Relaxed crystal structures

ScOBr (P4/nmm), relaxed in r2SCAN:
{"group": "P4/nmm", "origin": 2, "cell": {"a": 3.609, "c": 8.636}, "sites": [["Sc", "2c", 0.25, 0.25, 0.1189], ["O", "2a", 0.75, 0.25, 0], ["Br", "2c", 0.25, 0.25, 0.6886]]}

LaSBr (Pnma), relaxed in r2SCAN:
{"group": "Pnma", "cell": {"a": 7.951, "b": 4.639, "c": 8.673}, "sites": [["La", "4c", 0.2926, 0.25, 0.1132], ["S", "4c", 0.1494, 0.25, 0.4257], ["Br", "4c", 0.0273, 0.25, 0.8377]]}

LaSBr (P-62m), relaxed in r2SCAN:
{"group": "P-62m", "cell": {"a": 7.637, "c": 4.659}, "sites": [["La", "1b", 0, 0, 0.5], ["La", "2c", "1/3", "2/3", 0], ["S", "3f", 0.2631, 0, 0], ["Br", "3g", 0.5904, 0, 0.5]]}

LaSBr (P4/nmm), relaxed in PBE:
{"group": "P4/nmm", "origin": 2, "cell": {"a": 4.861, "c": 7.369}, "sites": [["La", "2c", 0.25, 0.25, 0.1984], ["S", "2a", 0.75, 0.25, 0], ["Br", "2c", 0.25, 0.25, 0.6132]]}

LaSBr (Pmn21), relaxed in PBE:
{"group": "Pmn2_1", "cell": {"a": 4.691, "b": 7.203, "c": 5.389}, "sites": [["La", "2a", 0, 0.1874, 0], ["S", "2a", 0, 0.0426, 0.5022], ["Br", "2a", 0, 0.5663, 0.2921]]}

YSBr (Pnma), relaxed in r2SCAN:
{"group": "Pnma", "cell": {"a": 9.802, "b": 4.355, "c": 7.232}, "sites": [["Y", "4c", 0.3385, 0.25, 0.114], ["S", "4c", 0.1238, 0.25, 0.3858], ["Br", "4c", 0.1013, 0.25, 0.8753]]}
